Relaxed structures: PbO2

Shear strain was applied to PbO2 between [110] and [001]. The strain is the decrease of the right angle between them, in hundredths of a radian. Only the atoms relaxed in the strained cells.

PbO2 (Pa-3), +1.5% shear strain between [110] and [001], relaxed in r2SCAN (our DFT code):
{"group": "P-1", "cell": {"a": 5.367, "b": 5.367, "c": 5.367, "alpha": 89.39, "beta": 89.39, "gamma": 90.0}, "sites": [["O", "2i", 0.1634, 0.6634, 0.8362], ["O", "2i", 0.1636, 0.8373, 0.3368], ["O", "2i", 0.3369, 0.337, 0.3374], ["O", "2i", 0.3373, 0.1637, 0.8368], ["Pb", "1a", 0, 0, 0], ["Pb", "1e", 0.5, 0.5, 0], ["Pb", "1f", 0.5, 0, 0.5], ["Pb", "1g", 0, 0.5, 0.5]]}

PbO2 (Pa-3), +1.5% shear strain between [110] and [001], relaxed in PBEsol (our DFT code):
{"group": "P-1", "cell": {"a": 5.376, "b": 5.376, "c": 5.376, "alpha": 89.39, "beta": 89.39, "gamma": 90.0}, "sites": [["O", "2i", 0.1642, 0.6643, 0.8352], ["O", "2i", 0.1644, 0.8366, 0.3359], ["O", "2i", 0.3361, 0.3363, 0.3368], ["O", "2i", 0.3365, 0.1646, 0.8361], ["Pb", "1a", 0, 0, 0], ["Pb", "1e", 0.5, 0.5, 0], ["Pb", "1f", 0.5, 0, 0.5], ["Pb", "1g", 0, 0.5, 0.5]]}

PbO2 (Pa-3), +1.5% shear strain between [110] and [001], relaxed in r2SCAN+rVV10+SOC (our DFT code):
{"group": "P-1", "cell": {"a": 5.344, "b": 5.344, "c": 5.344, "alpha": 89.39, "beta": 89.39, "gamma": 90.0}, "sites": [["O", "2i", 0.1625, 0.6626, 0.837], ["O", "2i", 0.1627, 0.8382, 0.3377], ["O", "2i", 0.3379, 0.3379, 0.3385], ["O", "2i", 0.3382, 0.1628, 0.8378], ["Pb", "1a", 0, 0, 0], ["Pb", "1e", 0.5, 0.5, 0], ["Pb", "1f", 0.5, 0, 0.5], ["Pb", "1g", 0, 0.5, 0.5]]}

PbO2 (Pa-3), +3% shear strain between [110] and [001], relaxed in r2SCAN (our DFT code):
{"group": "P-1", "cell": {"a": 5.367, "b": 5.367, "c": 5.367, "alpha": 88.78, "beta": 88.78, "gamma": 89.99}, "sites": [["O", "2i", 0.1638, 0.6639, 0.8355], ["O", "2i", 0.164, 0.8376, 0.3366], ["O", "2i", 0.3368, 0.3369, 0.338], ["O", "2i", 0.3377, 0.1643, 0.8368], ["Pb", "1a", 0, 0, 0], ["Pb", "1e", 0.5, 0.5, 0], ["Pb", "1f", 0.5, 0, 0.5], ["Pb", "1g", 0, 0.5, 0.5]]}

PbO2 (Pa-3), +3% shear strain between [110] and [001], relaxed in PBEsol (our DFT code):
{"group": "P-1", "cell": {"a": 5.376, "b": 5.376, "c": 5.376, "alpha": 88.78, "beta": 88.78, "gamma": 89.99}, "sites": [["O", "2i", 0.1647, 0.6649, 0.8344], ["O", "2i", 0.1649, 0.8371, 0.3357], ["O", "2i", 0.3361, 0.3363, 0.3376], ["O", "2i", 0.337, 0.1653, 0.8361], ["Pb", "1a", 0, 0, 0], ["Pb", "1e", 0.5, 0.5, 0], ["Pb", "1f", 0.5, 0, 0.5], ["Pb", "1g", 0, 0.5, 0.5]]}

PbO2 (Pa-3), +3% shear strain between [110] and [001], relaxed in r2SCAN+rVV10+SOC (our DFT code):
{"group": "P-1", "cell": {"a": 5.344, "b": 5.344, "c": 5.345, "alpha": 88.78, "beta": 88.78, "gamma": 89.99}, "sites": [["O", "2i", 0.1629, 0.663, 0.8363], ["O", "2i", 0.1631, 0.8387, 0.3375], ["O", "2i", 0.3378, 0.338, 0.3391], ["O", "2i", 0.3387, 0.1634, 0.8377], ["Pb", "1a", 0, 0, 0], ["Pb", "1e", 0.5, 0.5, 0], ["Pb", "1f", 0.5, 0, 0.5], ["Pb", "1g", 0, 0.5, 0.5]]}

PbO2 (Pa-3), +4.5% shear strain between [110] and [001], relaxed in r2SCAN (our DFT code):
{"group": "P-1", "cell": {"a": 5.367, "b": 5.367, "c": 5.368, "alpha": 88.18, "beta": 88.18, "gamma": 89.99}, "sites": [["O", "2i", 0.1643, 0.838, 0.3364], ["O", "2i", 0.1645, 0.6645, 0.8348], ["O", "2i", 0.3365, 0.3368, 0.3386], ["O", "2i", 0.3382, 0.1649, 0.8366], ["Pb", "1a", 0, 0, 0], ["Pb", "1e", 0.5, 0.5, 0], ["Pb", "1f", 0.5, 0, 0.5], ["Pb", "1g", 0, 0.5, 0.5]]}

PbO2 (Pa-3), +4.5% shear strain between [110] and [001], relaxed in PBEsol (our DFT code):
{"group": "P-1", "cell": {"a": 5.376, "b": 5.376, "c": 5.377, "alpha": 88.18, "beta": 88.18, "gamma": 89.99}, "sites": [["O", "2i", 0.1653, 0.8375, 0.3354], ["O", "2i", 0.1654, 0.6656, 0.8335], ["O", "2i", 0.3358, 0.3363, 0.3383], ["O", "2i", 0.3376, 0.1661, 0.836], ["Pb", "1a", 0, 0, 0], ["Pb", "1e", 0.5, 0.5, 0], ["Pb", "1f", 0.5, 0, 0.5], ["Pb", "1g", 0, 0.5, 0.5]]}

PbO2 (Pa-3), +4.5% shear strain between [110] and [001], relaxed in SG4 (VASP):
{"group": "P-1", "cell": {"a": 5.378, "b": 5.378, "c": 5.379, "alpha": 88.18, "beta": 88.18, "gamma": 89.99}, "sites": [["O", "2i", 0.166, 0.837, 0.3347], ["O", "2i", 0.1661, 0.6663, 0.8327], ["O", "2i", 0.3353, 0.3358, 0.3378], ["O", "2i", 0.337, 0.1668, 0.8355], ["Pb", "1a", 0, 0, 0], ["Pb", "1e", 0.5, 0.5, 0], ["Pb", "1f", 0.5, 0, 0.5], ["Pb", "1g", 0, 0.5, 0.5]]}

PbO2 (Pa-3), +4.5% shear strain between [110] and [001], relaxed in r2SCAN+rVV10+SOC (our DFT code):
{"group": "P-1", "cell": {"a": 5.345, "b": 5.345, "c": 5.345, "alpha": 88.18, "beta": 88.18, "gamma": 89.99}, "sites": [["O", "2i", 0.1634, 0.8391, 0.3373], ["O", "2i", 0.1635, 0.6636, 0.8356], ["O", "2i", 0.3376, 0.3378, 0.3398], ["O", "2i", 0.3393, 0.1641, 0.8376], ["Pb", "1a", 0, 0, 0], ["Pb", "1e", 0.5, 0.5, 0], ["Pb", "1f", 0.5, 0, 0.5], ["Pb", "1g", 0, 0.5, 0.5]]}

PbO2 (Pa-3), +4.5% shear strain between [110] and [001], relaxed in LDA (CP2K):
{"group": "P-1", "cell": {"a": 5.267, "b": 5.267, "c": 5.268, "alpha": 88.18, "beta": 88.18, "gamma": 89.99}, "sites": [["O", "2i", 0.1614, 0.8412, 0.3386], ["O", "2i", 0.1619, 0.6625, 0.8368], ["O", "2i", 0.3397, 0.3405, 0.3421], ["O", "2i", 0.3409, 0.1625, 0.84], ["Pb", "1a", 0, 0, 0], ["Pb", "1e", 0.5, 0.5, 0], ["Pb", "1f", 0.5, 0, 0.5], ["Pb", "1g", 0, 0.5, 0.5]]}
